Relaxed surfaces of Ta4SnPb2O13 (Cm)

Miller indices refer to the conventional cell with roughly a = 12.9 Å, b = 7.5 Å, c = 7.5 Å, beta = 125.2°. A slab's termination, or an adsorbate's site, needn't be the most stable one. Unless it was free, the lattice is the bulk crystal's, which may come from another functional.

A (001) slab (26 O, 4 Pb, 2 Sn and 8 Ta atoms), relaxed in PBEsol with the first 17 atoms held:
40
Lattice="7.4547 0 0 -3.7014 6.4708 0 0 0 25.6534" pbc="T T F"
O 2.356 1.376 11.237
O 3.729 3.742 11.237
O 5.092 1.37 11.321
Ta 3.732 0.019 11.546
Ta 5.59 3.222 11.546
Ta 1.869 3.24 11.559
O -0.002 2.724 12.043
O 1.388 5.12 12.043
O -1.364 5.115 12.099
O 3.662 0.505 13.572
O 2.282 3.001 13.554
O 5.133 3.041 13.572
Sn -1.765 5.347 14.249
Pb -0.002 2.194 14.473
Pb 1.848 5.383 14.473
Ta 3.712 2.171 14.636
O -0.066 4.362 14.893
O -0.032 2.558 7.626
O 1.517 5.229 7.626
O -1.507 5.198 7.653
Sn 5.772 0.976 8.285
Ta 0.03 4.306 8.361
Pb 1.881 0.995 8.513
Pb 3.823 4.344 8.513
O 7.418 0.021 9.016
O -1.388 3.546 9.784
O 1.361 3.535 9.785
O -0.014 5.915 9.784
O 5.141 1.342 15.856
O 2.297 1.377 15.884
O 3.698 3.794 15.884
Ta 1.914 1.121 17.696
Ta 5.519 1.123 17.682
Ta 3.731 4.253 17.696
O -0.016 1.545 17.792
O 2.404 5.718 17.792
O -2.413 5.724 17.86
O 3.719 0.624 18.245
O 5.058 2.933 18.245
O 2.392 2.936 18.255

A (010) slab (39 O, 6 Pb, 3 Sn and 12 Ta atoms), relaxed in PBEsol:
60
Lattice="7.4573 0 0 0.0491 10.5569 0 0 0 27.1343" pbc="T T F"
O 1.808 1.676 6.924
Pb 1.725 7.781 7.919
Ta 1.815 2.761 8.294
O 0.347 3.926 8.305
O 7.354 6.657 8.256
O 3.315 3.959 8.424
O 5.558 4.894 9.623
Ta 7.402 5.386 9.588
O 2.092 6.135 9.618
O 1.284 8.987 9.693
O 1.871 1.778 9.911
Ta 3.701 5.08 9.945
Sn 7.066 10.199 9.871
O 5.662 8.703 9.957
O 0.74 4.033 10.966
O 7.075 6.625 11.121
O 4.201 6.553 11.177
O 3.393 3.899 11.338
Pb 1.712 7.827 11.548
Ta 5.543 7.853 11.638
Pb 5.344 2.322 11.722
Ta 1.706 2.565 11.713
O 7.069 9.358 12.04
O 3.224 1.344 12.199
O 0.314 1.421 12.249
O 4.146 9.168 12.207
O 5.505 0.66 13.567
O 1.922 3.355 13.567
O 5.13 3.565 13.567
Sn 3.569 4.899 13.567
O 5.803 7.491 13.567
O 1.798 9.895 13.567
Ta 3.656 10.432 13.567
Ta 7.404 10.485 13.567
O 3.224 1.344 14.935
O 0.314 1.421 14.886
O 4.146 9.168 14.927
O 7.069 9.358 15.094
Pb 5.344 2.322 15.412
Ta 1.706 2.565 15.421
Ta 5.543 7.853 15.496
Pb 1.712 7.827 15.586
O 3.393 3.899 15.796
O 4.201 6.553 15.958
O 7.075 6.625 16.014
O 0.74 4.033 16.168
O 1.871 1.778 17.224
Ta 3.701 5.08 17.189
O 5.662 8.703 17.178
Sn 7.066 10.199 17.264
O 1.284 8.987 17.441
O 5.558 4.894 17.512
Ta 7.402 5.386 17.546
O 2.092 6.135 17.517
O 3.315 3.959 18.71
Ta 1.815 2.761 18.841
O 0.347 3.926 18.829
O 7.354 6.657 18.878
Pb 1.725 7.781 19.215
O 1.808 1.676 20.21

A (110) slab (26 O, 4 Pb, 2 Sn and 8 Ta atoms), relaxed in PBEsol with the first 17 atoms held:
40
Lattice="7.4547 0 0 3.7054 6.4715 0 0 0 28.1863" pbc="T T F"
O 6.054 5.676 12.305
O 8.79 5.758 12.282
O 3.654 1.696 12.35
Ta 7.429 6.419 13.482
Pb 5.542 3.076 13.554
Sn 1.929 2.876 13.662
O 3.628 3.812 14.377
O 2.329 0.926 14.595
O 5.081 0.871 14.609
O 7.372 4.88 14.633
O 5.975 3 16.106
O 8.826 3.003 16.062
O 7.422 0.568 16.176
Ta 5.562 1.039 16.543
Ta 7.406 4.296 16.53
Ta 1.829 1.032 16.564
Pb 3.691 4.135 16.562
Pb 1.825 0.576 7.493
Sn 5.545 0.737 7.687
O 7.388 1.527 8.15
O 5.263 5.21 8.515
O 9.556 5.391 8.489
O 2.333 0.932 9.834
O 5.11 0.978 9.874
O 7.435 4.845 10.168
Pb 7.486 2.01 10.359
Ta 5.553 5.327 10.391
Ta 9.301 5.353 10.39
O 2.379 3.509 10.525
Ta 3.694 2.105 10.583
O 5.044 3.491 10.684
O 3.704 6.042 10.728
O 5.987 5.66 16.743
O 3.687 1.687 16.802
O 8.799 5.659 16.752
O 1.47 1.346 18.433
O 5.91 1.329 18.433
O 7.401 3.887 18.407
Ta 7.408 2.17 19.237
O 7.398 2.176 20.967

A (20-1) slab (26 O, 4 Pb, 2 Sn and 8 Ta atoms), relaxed in PBEsol with the first 14 atoms held:
40
Lattice="7.4805 0 0 -3.7403 6.4767 0 0 0 27.0551" pbc="T T F"
O 3.74 0.456 11.363
Pb 1.897 1.235 12.3
Pb 5.584 1.235 12.3
Ta 3.74 4.347 12.357
O 3.74 2.625 13.473
O -2.373 5.104 13.528
O 2.373 5.104 13.528
O 2.377 0.769 15.007
O 5.104 0.769 15.007
O 0 4.743 15.092
Ta 3.74 2.159 15.394
Sn 0 2.563 15.374
Ta -1.889 5.438 15.394
Ta 1.889 5.438 15.394
O 5.664 2.955 7.163
Ta 5.467 3.291 8.849
O -2.613 5.192 8.77
O 3.454 2.65 8.908
O 2.183 5.149 8.935
Sn 3.747 0.381 9.216
O -0.134 3.699 9.298
O 5.868 1.299 9.426
Ta 3.613 6.435 9.42
O 1.184 1.397 9.524
Ta 1.736 3.369 9.504
O 4.898 3.478 11.139
O 3.628 6.027 11.229
O 2.089 3.534 11.31
O 3.741 5.841 15.705
O 2.262 3.448 15.785
O 5.22 3.445 15.763
O 3.726 1.5 17.17
O -0.006 2.55 17.406
O -1.587 5.674 17.366
O 1.599 5.676 17.381
Pb -1.798 3.423 18.42
Pb 1.79 3.419 18.414
Ta 0.014 6.303 18.362
O -0.009 4.584 19.294
O 3.806 0.93 19.744
